Relaxed structures from a DFT study of Sb substituting for Si at the (112)[1-10] symmetric tilt grain boundary in C11b WSi2

They can include metastable forms and reference structures, such as a clean host or a free molecule. Learned potentials proposed many of the starting structures, and made any amorphous part.

A slab (SbSi111W56), relaxed in r2SCAN with the first 20 atoms held:
168
Lattice="9.0838 0 0 4.5419 9.0292 0 0 0 40.47" pbc="T T F"
Si 5.676 2.762 17.906
Si 10.218 2.762 17.906
Si 5.676 7.276 17.906
Si 10.218 7.276 17.906
Si 3.405 4.038 18.129
Si 7.947 4.038 18.129
Si 7.947 8.552 18.129
Si 12.489 8.552 18.129
W 1.134 0.542 19.252
W 5.676 0.542 19.252
W 5.676 5.057 19.252
W 10.218 5.057 19.252
Si 3.405 4.036 20.371
Si 7.947 4.036 20.371
Si 7.947 8.551 20.371
Si 12.489 8.551 20.371
Si 5.676 2.761 20.596
Si 10.218 2.761 20.596
Si 5.676 7.275 20.596
Si 10.218 7.275 20.596
Si 3.404 2.213 6.502
Si 7.946 2.213 6.502
Si 3.404 6.728 6.502
Si 7.946 6.728 6.502
W 5.675 2.813 7.374
W 10.217 2.813 7.374
W 5.675 7.327 7.374
W 10.217 7.327 7.374
Si 3.405 4.01 7.986
Si 7.947 4.01 7.986
Si 7.947 8.525 7.986
Si 12.489 8.525 7.986
Si 1.134 0.601 8.485
Si 5.675 0.601 8.485
Si 5.676 5.115 8.485
Si 10.217 5.115 8.485
W 3.405 1.74 9.262
W 7.947 1.74 9.262
W 3.405 6.254 9.262
W 7.947 6.254 9.262
Si 5.676 2.853 9.885
Si 10.218 2.853 9.885
Si 5.676 7.367 9.885
Si 10.217 7.367 9.885
Si 3.405 3.996 10.536
Si 7.947 3.996 10.536
Si 7.947 8.51 10.536
Si 12.488 8.51 10.536
W 1.134 0.604 11.21
W 5.676 0.604 11.21
W 5.676 5.119 11.21
W 10.218 5.119 11.21
Si 3.405 1.728 11.841
Si 7.946 1.728 11.841
Si 3.405 6.243 11.841
Si 7.947 6.243 11.841
Si 5.676 2.862 12.528
Si 10.217 2.862 12.528
Si 5.676 7.376 12.528
Si 10.217 7.376 12.528
W 3.405 3.992 13.151
W 7.947 3.992 13.151
W 7.947 8.507 13.151
W 12.488 8.507 13.151
Si 1.134 0.593 13.814
Si 5.675 0.593 13.814
Si 5.676 5.108 13.814
Si 10.217 5.108 13.814
Si 3.405 1.728 14.492
Si 7.947 1.728 14.492
Si 3.405 6.243 14.492
Si 7.947 6.243 14.492
W 5.676 2.853 15.15
W 10.218 2.853 15.15
W 5.676 7.368 15.15
W 10.218 7.368 15.15
Si 3.405 3.989 15.692
Si 7.947 3.989 15.692
Si 7.947 8.503 15.692
Si 12.489 8.503 15.692
Si 1.134 0.586 16.48
Si 5.676 0.586 16.48
Si 5.676 5.101 16.48
Si 10.218 5.101 16.48
W 3.405 1.722 17.04
W 7.947 1.722 17.04
W 3.405 6.237 17.039
W 7.947 6.237 17.039
W 3.405 1.721 21.464
W 7.947 1.721 21.464
W 3.405 6.235 21.464
W 7.947 6.235 21.464
Si 1.134 0.585 22.018
Si 5.676 0.585 22.017
Si 5.676 5.1 22.018
Si 10.218 5.099 22.018
Si 3.405 3.987 22.809
Si 7.947 3.987 22.809
Si 7.947 8.502 22.808
Si 12.489 8.502 22.808
W 5.676 2.852 23.352
W 10.218 2.852 23.353
W 5.676 7.366 23.352
W 10.218 7.366 23.352
Si 3.405 1.73 24.01
Si 7.947 1.73 24.01
Si 3.405 6.245 24.01
Si 7.947 6.245 24.01
Si 1.134 0.592 24.683
Si 5.676 0.592 24.682
Si 5.676 5.107 24.683
Si 10.218 5.107 24.683
W 3.405 3.993 25.355
W 7.947 3.993 25.355
W 7.947 8.508 25.355
W 12.489 8.508 25.355
Si 5.676 2.869 25.973
Si 10.218 2.869 25.975
Si 5.676 7.385 25.976
Si 10.218 7.384 25.974
Si 3.405 1.732 26.658
Si 7.947 1.732 26.658
Si 3.405 6.246 26.659
Si 7.947 6.246 26.659
W 1.135 0.613 27.297
W 5.676 0.612 27.292
W 5.676 5.129 27.294
W 10.218 5.129 27.294
Si 3.405 4.003 27.956
Si 7.948 4.003 27.956
Si 7.948 8.516 27.956
Si 12.489 8.516 27.956
Si 5.676 2.864 28.616
Si 10.218 2.866 28.622
Si 5.676 7.378 28.626
Si 10.218 7.378 28.62
W 3.403 1.742 29.254
W 7.95 1.742 29.254
W 3.41 6.257 29.261
W 7.944 6.257 29.261
Si 1.135 0.622 29.921
Si 5.677 0.62 29.917
Si 5.676 5.132 29.922
Si 10.218 5.131 29.925
Si 3.405 3.991 30.584
Si 7.949 3.991 30.584
Si 7.95 8.508 30.583
Si 12.487 8.508 30.583
W 5.677 2.879 31.191
W 10.219 2.878 31.206
W 5.677 7.391 31.234
W 10.219 7.387 31.195
Si 3.403 1.74 31.973
Si 7.95 1.74 31.973
Si 3.399 6.259 31.976
Si 7.954 6.259 31.976
Si 1.135 0.607 32.481
Si 5.676 0.637 32.461
Si 5.676 5.136 32.484
Si 10.218 5.154 32.487
W 3.404 3.943 33.091
W 7.948 3.943 33.091
W 7.986 8.493 33.074
W 12.45 8.493 33.074
Si 5.676 3.329 33.955
Si 10.217 3.359 33.969
Si 10.218 7.874 33.962
Sb 5.676 7.758 34.334
